Relaxed structures: FrCdP

Films of FrCdP with (100) faces were cut to different thicknesses. Each has the bulk's composition, and bare surfaces. Indices refer to the conventional cell of the ordered crystal (P4/nmm). The in-plane lattice was held at the bulk's, and all atoms relaxed.

FrCdP (P4/nmm), relaxed in PBEsol:
{"group": "P4/nmm", "origin": 2, "cell": {"a": 4.48, "c": 8.978}, "sites": [["Cd", "2a", 0.25, 0.75, 0], ["Fr", "2c", 0.25, 0.25, 0.6552], ["P", "2c", 0.25, 0.25, 0.1693]]}

FrCdP (P4/nmm), relaxed in r2SCAN:
{"group": "P4/nmm", "origin": 2, "cell": {"a": 4.562, "c": 9.13}, "sites": [["Cd", "2a", 0.25, 0.75, 0], ["Fr", "2c", 0.25, 0.25, 0.6555], ["P", "2c", 0.25, 0.25, 0.1655]]}

The (100) surface of FrCdP (P4/nmm), 6.7 Å film, relaxed in HSE06:
9
Lattice="4.5487 0 0 0 9.3624 0 0 0 17.4802" pbc="T T F"
Fr 0 6.466 6.194
P 0 1.227 6.41
Cd 2.274 0.186 6.615
Fr 2.274 3.204 8.74
P 2.274 7.587 8.74
Cd 0 9.257 8.74
Cd 2.274 0.186 10.865
P 0 1.227 11.071
Fr 0 6.466 11.286

The (100) surface of FrCdP (P4/nmm), 6.7 Å film, relaxed in PBEsol:
9
Lattice="4.4804 0 0 0 8.9785 0 0 0 17.4802" pbc="T T F"
Fr 0 6.125 6.202
P 0 1.246 6.424
Cd 2.24 0.171 6.653
Fr 2.24 3.135 8.74
P 2.24 7.225 8.74
Cd 0 8.893 8.74
Cd 2.24 0.171 10.828
P 0 1.246 11.056
Fr 0 6.125 11.278

The (100) surface of FrCdP (P4/nmm), 6.7 Å film, relaxed in r2SCAN:
9
Lattice="4.5615 0 0 0 9.1446 0 0 0 17.4802" pbc="T T F"
Fr 0 6.254 6.137
P 0 1.234 6.407
Cd 2.281 0.187 6.639
Fr 2.281 3.214 8.74
P 2.281 7.373 8.74
Cd 0 9.036 8.74
Cd 2.281 0.187 10.841
P 0 1.234 11.073
Fr 0 6.254 11.343

The (100) surface of FrCdP (P4/nmm), 11.2 Å film, relaxed in HSE06:
15
Lattice="4.5487 0 0 0 9.3624 0 0 0 21.9604" pbc="T T F"
Fr 0 6.546 6.146
P 0 1.317 6.452
Cd 2.274 0.236 6.595
P 2.274 7.686 8.646
Fr 2.274 3.177 8.66
Cd 0 9.289 8.752
P 0 1.404 10.98
Fr 0 6.097 10.98
Cd 2.274 9.255 10.98
Cd 0 9.289 13.208
Fr 2.274 3.177 13.3
P 2.274 7.686 13.315
Cd 2.274 0.236 15.366
P 0 1.317 15.509
Fr 0 6.546 15.814

The (100) surface of FrCdP (P4/nmm), 11.2 Å film, relaxed in PBEsol:
15
Lattice="4.4804 0 0 0 8.9785 0 0 0 21.9604" pbc="T T F"
Fr 0 6.188 6.198
P 0 1.333 6.497
Cd 2.24 0.22 6.656
Fr 2.24 3.113 8.713
P 2.24 7.314 8.687
Cd 0 8.916 8.781
P 0 1.421 10.98
Fr 0 5.783 10.98
Cd 2.24 8.88 10.98
Fr 2.24 3.113 13.248
Cd 0 8.916 13.179
P 2.24 7.314 13.274
Cd 2.24 0.22 15.304
P 0 1.333 15.463
Fr 0 6.188 15.762

The (100) surface of FrCdP (P4/nmm), 11.2 Å film, relaxed in r2SCAN:
15
Lattice="4.5615 0 0 0 9.1446 0 0 0 21.9604" pbc="T T F"
Fr 0 6.322 6.096
P 0 1.32 6.434
Cd 2.281 0.238 6.598
P 2.281 7.478 8.647
Fr 2.281 3.177 8.671
Cd 0 9.075 8.745
P 0 1.405 10.98
Fr 0 5.89 10.98
Cd 2.281 9.036 10.98
Cd 0 9.075 13.215
Fr 2.281 3.177 13.29
P 2.281 7.478 13.314
Cd 2.281 0.238 15.362
P 0 1.32 15.526
Fr 0 6.322 15.864

The (100) surface of FrCdP (P4/nmm), 15.7 Å film, relaxed in HSE06:
21
Lattice="4.5487 0 0 0 9.3624 0 0 0 26.4406" pbc="T T F"
Fr 0 6.575 6.108
P 0 1.347 6.442
Cd 2.274 0.259 6.571
Fr 2.274 3.214 8.627
P 2.274 7.708 8.604
Cd 0 9.315 8.735
Fr 0 6.135 10.941
Cd 2.274 9.289 10.934
P 0 1.44 10.968
Fr 2.274 3.067 13.22
P 2.274 7.779 13.22
Cd 0 9.295 13.22
P 0 1.44 15.472
Fr 0 6.135 15.5
Cd 2.274 9.289 15.507
Cd 0 9.315 17.706
Fr 2.274 3.214 17.814
P 2.274 7.708 17.837
Cd 2.274 0.259 19.87
P 0 1.347 19.998
Fr 0 6.575 20.332

The (100) surface of FrCdP (P4/nmm), 15.7 Å film, relaxed in PBEsol:
21
Lattice="4.4804 0 0 0 8.9785 0 0 0 26.4406" pbc="T T F"
Fr 0 6.215 6.189
P 0 1.363 6.526
Cd 2.24 0.243 6.667
Fr 2.24 3.152 8.717
P 2.24 7.328 8.674
Cd 0 8.937 8.798
P 0 1.45 11.001
Fr 0 5.815 10.979
Cd 2.24 8.911 10.961
Fr 2.24 3.021 13.22
P 2.24 7.402 13.22
Cd 0 8.918 13.22
P 0 1.45 15.44
Fr 0 5.815 15.461
Cd 2.24 8.911 15.479
Cd 0 8.937 17.643
Fr 2.24 3.152 17.723
P 2.24 7.328 17.767
Cd 2.24 0.243 19.774
P 0 1.363 19.914
Fr 0 6.215 20.251

The (100) surface of FrCdP (P4/nmm), 15.7 Å film, relaxed in r2SCAN:
21
Lattice="4.5615 0 0 0 9.1446 0 0 0 26.4406" pbc="T T F"
Fr 0 6.35 6.053
P 0 1.349 6.421
Cd 2.281 0.26 6.571
Fr 2.281 3.216 8.631
P 2.281 7.495 8.599
Cd 0 9.099 8.722
Fr 0 5.921 10.944
Cd 2.281 9.07 10.922
P 0 1.44 10.96
Fr 2.281 3.072 13.22
P 2.281 7.574 13.22
Cd 0 9.086 13.22
P 0 1.44 15.481
Fr 0 5.921 15.497
Cd 2.281 9.07 15.519
Cd 0 9.099 17.719
Fr 2.281 3.216 17.809
P 2.281 7.495 17.842
Cd 2.281 0.26 19.87
P 0 1.349 20.02
Fr 0 6.35 20.388

The (100) surface of FrCdP (P4/nmm), 20.2 Å film, relaxed in HSE06:
27
Lattice="4.5487 0 0 0 9.3624 0 0 0 30.9208" pbc="T T F"
Fr 0 6.591 6.069
P 0 1.368 6.42
Cd 2.274 0.276 6.541
Fr 2.274 3.23 8.598
P 2.274 7.721 8.564
Cd 0 9.328 8.705
P 0 1.45 10.945
Fr 0 6.151 10.901
Cd 2.274 9.3 10.9
Fr 2.274 3.089 13.184
P 2.274 7.792 13.178
Cd 0 9.309 13.199
P 0 1.468 15.46
Fr 0 6.162 15.46
Cd 2.274 9.314 15.46
Fr 2.274 3.089 17.736
P 2.274 7.792 17.743
Cd 0 9.309 17.722
P 0 1.45 19.976
Fr 0 6.151 20.02
Cd 2.274 9.3 20.021
Cd 0 9.328 22.216
Fr 2.274 3.23 22.323
P 2.274 7.721 22.357
Cd 2.274 0.276 24.38
P 0 1.368 24.501
Fr 0 6.591 24.852

The (100) surface of FrCdP (P4/nmm), 20.2 Å film, relaxed in PBEsol:
27
Lattice="4.4804 0 0 0 8.9785 0 0 0 30.9208" pbc="T T F"
Fr 0 6.226 6.187
P 0 1.386 6.541
Cd 2.24 0.261 6.67
Fr 2.24 3.167 8.726
P 2.24 7.341 8.667
Cd 0 8.948 8.802
P 0 1.456 11.014
Fr 0 5.831 10.976
Cd 2.24 8.919 10.96
Fr 2.24 3.042 13.216
P 2.24 7.411 13.21
Cd 0 8.931 13.236
P 0 1.478 15.46
Fr 0 5.83 15.46
Cd 2.24 8.935 15.46
Fr 2.24 3.042 17.705
P 2.24 7.411 17.71
Cd 0 8.931 17.685
P 0 1.456 19.907
Fr 0 5.831 19.945
Cd 2.24 8.919 19.96
Cd 0 8.948 22.119
Fr 2.24 3.167 22.194
P 2.24 7.341 22.254
Cd 2.24 0.261 24.251
P 0 1.386 24.38
Fr 0 6.226 24.734

The (100) surface of FrCdP (P4/nmm), 20.2 Å film, relaxed in r2SCAN:
27
Lattice="4.5615 0 0 0 9.1446 0 0 0 30.9208" pbc="T T F"
Fr 0 6.36 6.008
P 0 1.369 6.39
Cd 2.281 0.275 6.532
Fr 2.281 3.23 8.594
P 2.281 7.508 8.551
Cd 0 9.11 8.685
P 0 1.448 10.93
Fr 0 5.939 10.899
Cd 2.281 9.082 10.881
Fr 2.281 3.095 13.177
P 2.281 7.585 13.172
Cd 0 9.099 13.193
P 0 1.469 15.46
Fr 0 5.944 15.46
Cd 2.281 9.099 15.46
Fr 2.281 3.095 17.744
P 2.281 7.585 17.749
Cd 0 9.099 17.728
P 0 1.448 19.991
Fr 0 5.939 20.022
Cd 2.281 9.082 20.039
Cd 0 9.11 22.236
Fr 2.281 3.23 22.327
P 2.281 7.508 22.37
Cd 2.281 0.275 24.389
P 0 1.369 24.531
Fr 0 6.36 24.913
